Relaxed point defects in GaO (Pbca)

Each is one defect in a periodic cell, named by the atoms that it adds and removes. Nearby atoms may have rearranged, and its site needn't be the most stable one. Unless it was free, the lattice is the bulk crystal's, which may come from another functional.

N in place of one O atom (Ga32NO31, charge -1), relaxed in r2SCAN:
64
Lattice="-10.0173 0 0 0 0 10.9323 -5.0087 8.3609 5.4662" pbc="T T T"
O -3.032 2.552 2.071
N -7.937 2.652 2.132
Ga -4.857 3.026 2.355
Ga -9.737 3.05 2.357
Ga -2.299 1.148 3.104
Ga -7.33 1.173 3.071
O -5.466 1.558 3.381
O -10.534 1.66 3.433
O -2.994 1.62 4.813
O -9.532 5.813 4.786
O -4.517 5.801 4.797
O -7.979 1.546 4.862
Ga -9.807 1.119 5.094
Ga -4.801 1.12 5.092
Ga -12.734 5.312 5.098
Ga -7.735 5.305 5.078
Ga -7.315 3.04 5.805
Ga -2.286 3.052 5.832
Ga -10.237 7.231 5.831
Ga -5.217 7.234 5.831
O -10.507 2.545 6.146
O -5.502 2.564 6.112
O -7.02 6.724 6.131
O -12.029 6.721 6.152
O -7.997 2.578 7.526
O -3 2.562 7.529
O -9.518 6.724 7.519
O -4.506 6.714 7.517
Ga -9.8 3.055 7.835
Ga -4.807 3.052 7.817
Ga -7.722 7.245 7.82
Ga -12.726 7.244 7.858
Ga -7.312 1.139 8.554
Ga -2.292 1.13 8.56
Ga -10.225 5.307 8.568
Ga -5.221 5.305 8.559
O -5.495 1.606 8.832
O -10.508 1.629 8.868
O -12.03 5.778 8.864
O -7.009 5.83 8.853
O -8.005 1.641 10.235
O -9.513 5.818 10.25
O -4.51 5.809 10.248
O -2.999 1.61 10.255
Ga -4.81 1.131 10.546
Ga -7.711 5.275 10.538
Ga -9.794 1.145 10.576
Ga -12.733 5.29 10.561
Ga -2.319 3.039 11.316
Ga -10.222 7.227 11.303
Ga -5.231 7.222 11.294
Ga -7.312 3.056 11.361
O -5.453 2.596 11.535
O -10.548 2.537 11.609
O -12.02 6.711 11.6
O -7.029 6.724 11.589
O -9.528 6.735 12.999
O -4.512 6.708 12.979
Ga -12.739 7.239 13.279
Ga -7.728 7.231 13.282
Ga -10.255 5.288 14.019
Ga -5.223 5.29 14.033
O -12.038 5.847 14.35
O -6.995 5.858 14.355

N in place of one O atom (Ga32NO31, charge +1), relaxed in r2SCAN:
64
Lattice="-10.0173 0 0 0 0 10.9323 -5.0087 8.3609 5.4662" pbc="T T T"
N -8.043 2.487 2.017
O -3.001 2.554 2.059
Ga -9.828 2.979 2.32
Ga -4.802 3.022 2.356
Ga -2.317 1.126 3.106
Ga -7.28 1.262 3.167
O -10.545 1.63 3.427
O -5.457 1.554 3.41
O -2.992 1.617 4.813
O -9.531 5.762 4.803
O -4.521 5.81 4.79
O -7.987 1.56 4.872
Ga -9.831 1.13 5.114
Ga -4.776 1.104 5.138
Ga -12.747 5.302 5.083
Ga -7.722 5.295 5.091
Ga -2.296 3.053 5.833
Ga -10.215 7.215 5.814
Ga -5.247 7.242 5.794
Ga -7.301 3.049 5.853
O -5.5 2.548 6.127
O -10.506 2.582 6.12
O -12.035 6.748 6.117
O -7.032 6.724 6.13
O -8.018 2.574 7.534
O -2.998 2.558 7.528
O -9.533 6.733 7.519
O -4.537 6.765 7.507
Ga -9.823 3.059 7.823
Ga -4.798 3.054 7.822
Ga -12.766 7.198 7.773
Ga -7.734 7.232 7.823
Ga -7.313 1.127 8.528
Ga -2.301 1.118 8.545
Ga -10.227 5.319 8.564
Ga -5.231 5.314 8.55
O -10.519 1.622 8.832
O -5.516 1.628 8.844
O -7.031 5.793 8.851
O -12.006 5.911 8.894
O -8.025 1.627 10.206
O -3.004 1.601 10.24
O -4.519 5.841 10.227
O -9.514 5.773 10.265
Ga -9.827 1.149 10.533
Ga -4.801 1.107 10.522
Ga -7.713 5.296 10.548
Ga -12.755 5.318 10.557
Ga -7.285 2.987 11.297
Ga -2.346 3.04 11.272
Ga -10.218 7.195 11.314
Ga -5.23 7.228 11.309
O -10.579 2.546 11.569
O -5.464 2.543 11.571
O -12.016 6.705 11.612
O -7.022 6.698 11.6
O -9.512 6.686 13
O -4.508 6.68 12.977
Ga -12.74 7.215 13.287
Ga -7.718 7.213 13.294
Ga -10.233 5.291 14.041
Ga -5.227 5.28 14.035
O -12.021 5.802 14.336
O -7.015 5.801 14.339

N in place of one O atom (Ga32NO31, atomic moments summing to 0.7 μB), loosely relaxed in r2SCAN:
64
Lattice="-10.0173 0 0 0 0 10.9323 -5.0087 8.3609 5.4662" pbc="T T T"
N -8.017 2.524 2.045
O -3.002 2.557 2.067
Ga -9.824 3.033 2.344
Ga -4.806 3.032 2.358
Ga -2.306 1.132 3.106
Ga -7.291 1.156 3.135
O -10.535 1.639 3.423
O -5.467 1.584 3.403
O -2.991 1.623 4.811
O -9.529 5.799 4.798
O -4.515 5.807 4.795
O -7.981 1.578 4.858
Ga -9.812 1.126 5.101
Ga -4.786 1.121 5.12
Ga -12.733 5.311 5.095
Ga -7.728 5.305 5.089
Ga -7.304 3.053 5.846
Ga -2.287 3.053 5.835
Ga -10.23 7.231 5.829
Ga -5.224 7.235 5.825
O -10.502 2.562 6.132
O -5.497 2.565 6.127
O -12.034 6.742 6.134
O -7.022 6.728 6.128
O -8.003 2.574 7.544
O -2.997 2.554 7.529
O -9.524 6.734 7.522
O -4.515 6.741 7.521
Ga -9.81 3.064 7.829
Ga -4.798 3.056 7.827
Ga -12.739 7.243 7.821
Ga -7.725 7.239 7.82
Ga -7.309 1.131 8.558
Ga -2.292 1.126 8.559
Ga -10.23 5.318 8.568
Ga -5.22 5.316 8.563
O -10.509 1.63 8.852
O -5.503 1.623 8.851
O -12.022 5.84 8.872
O -7.014 5.822 8.858
O -8.01 1.632 10.249
O -4.512 5.826 10.249
O -2.996 1.616 10.253
O -9.515 5.806 10.259
Ga -9.813 1.131 10.549
Ga -4.796 1.121 10.544
Ga -7.713 5.301 10.547
Ga -12.738 5.311 10.558
Ga -7.284 3.057 11.287
Ga -2.322 3.051 11.294
Ga -10.219 7.224 11.307
Ga -5.225 7.232 11.304
O -10.55 2.536 11.588
O -5.462 2.569 11.566
O -12.019 6.721 11.605
O -7.022 6.727 11.596
O -9.518 6.722 12.999
O -4.508 6.707 12.986
Ga -12.733 7.232 13.289
Ga -7.72 7.228 13.29
Ga -10.231 5.302 14.032
Ga -5.219 5.295 14.035
O -12.023 5.821 14.34
O -7.014 5.81 14.334
